Relaxed crystal structures

AgGdSe2 (I41md), relaxed in r2SCAN:
{"group": "I4_1md", "cell": {"a": 5.708, "c": 12.377}, "sites": [["Ag", "4a", 0, 0, 0], ["Gd", "4a", 0, 0, 0.4647], ["Se", "4a", 0, 0, 0.2288], ["Se", "4a", 0, 0, 0.6971]]}

AgOCN (P21/m), relaxed in r2SCAN:
{"group": "P2_1/m", "cell": {"a": 5.659, "b": 6.262, "c": 3.358, "beta": 88.11}, "sites": [["Ag", "2a", 0, 0, 0], ["N", "2e", 0.22, 0.25, 0.1892], ["C", "2e", 0.4175, 0.25, 0.3087], ["O", "2e", 0.6113, 0.25, 0.4324]]}

Li2AgBiO4 (P2/c), relaxed in r2SCAN:
{"group": "P2/c", "cell": {"a": 5.317, "b": 6.849, "c": 5.457, "beta": 110}, "sites": [["Bi", "2e", 0, 0.1382, 0.25], ["Ag", "2e", 0, 0.6152, 0.25], ["Li", "2f", 0.5, 0.4416, 0.25], ["Li", "2f", 0.5, 0.8667, 0.25], ["O", "4g", 0.234, 0.0845, 0.002], ["O", "4g", 0.2812, 0.3412, 0.4638]]}

Li2AgBiO4 (P2/m), relaxed in r2SCAN:
{"group": "P2/m", "cell": {"a": 5.191, "b": 3.258, "c": 6.848, "beta": 92.36}, "sites": [["Li", "2m", 0.416, 0, 0.3014], ["Ag", "1b", 0, 0.5, 0], ["Bi", "1f", 0, 0.5, 0.5], ["O", "2m", 0.2363, 0, 0.6059], ["O", "2n", 0.2266, 0.5, 0.2573]]}

Li2AgBiO4 (C2/m), relaxed in r2SCAN:
{"group": "C2/m", "cell": {"a": 11.73, "b": 3.242, "c": 6.47, "beta": 117.35}, "sites": [["Bi", "2a", 0, 0, 0], ["Ag", "2c", 0, 0, 0.5], ["Li", "4i", 0.7192, 0, 0.3326], ["O", "4i", 0.1305, 0, 0.3591], ["O", "4i", 0.6126, 0, -0.0226]]}

Li2AgBiO4 (P2/m), relaxed in r2SCAN:
{"group": "P2/m", "cell": {"a": 5.212, "b": 3.272, "c": 6.179, "beta": 87.75}, "sites": [["Li", "2m", 0.4348, 0, 0.2835], ["Ag", "1a", 0, 0, 0], ["Bi", "1f", 0, 0.5, 0.5], ["O", "2m", 0.2239, 0, 0.624], ["O", "2n", 0.2408, 0.5, 0.2306]]}

Li2AgBiO4 (C2/c), relaxed in r2SCAN:
{"group": "C2/c", "cell": {"a": 10.559, "b": 6.557, "c": 5.865, "beta": 92.15}, "sites": [["Bi", "4e", 0, 0.1384, 0.25], ["Ag", "4e", 0, 0.6307, 0.25], ["Li", "8f", 0.2199, 0.4853, 0.0682], ["O", "8f", 0.1051, 0.0933, 0.9352], ["O", "8f", 0.1363, 0.3566, 0.3272]]}

Li2AgTaO4 (P2/c), relaxed in r2SCAN:
{"group": "P2/c", "cell": {"a": 5.209, "b": 6.771, "c": 5.171, "beta": 108.6}, "sites": [["Ta", "2e", 0, 0.1422, 0.25], ["Ag", "2e", 0, 0.6169, 0.25], ["Li", "2f", 0.5, 0.4477, 0.25], ["Li", "2f", 0.5, 0.8853, 0.25], ["O", "4g", 0.2197, 0.0781, 0.007], ["O", "4g", 0.275, 0.3278, 0.455]]}

Li3Tl5Ag2O10 (C2/m), relaxed in r2SCAN:
{"group": "C2/m", "cell": {"a": 29.088, "b": 3.312, "c": 9.592, "beta": 145.77}, "sites": [["Li", "2a", 0, 0, 0], ["Li", "4i", 0.4032, 0, -0.0189], ["Ag", "4i", 0.2036, 0, 0.0005], ["Tl", "2c", 0, 0, 0.5], ["Tl", "4i", 0.1977, 0, 0.4891], ["Tl", "4i", 0.413, 0, 0.5481], ["O", "4i", -0.0089, 0, 0.2261], ["O", "4i", 0.2033, 0, 0.2684], ["O", "4i", 0.4074, 0, 0.2942], ["O", "4i", 0.5962, 0, 0.2352], ["O", "4i", 0.8163, 0, 0.3134]]}
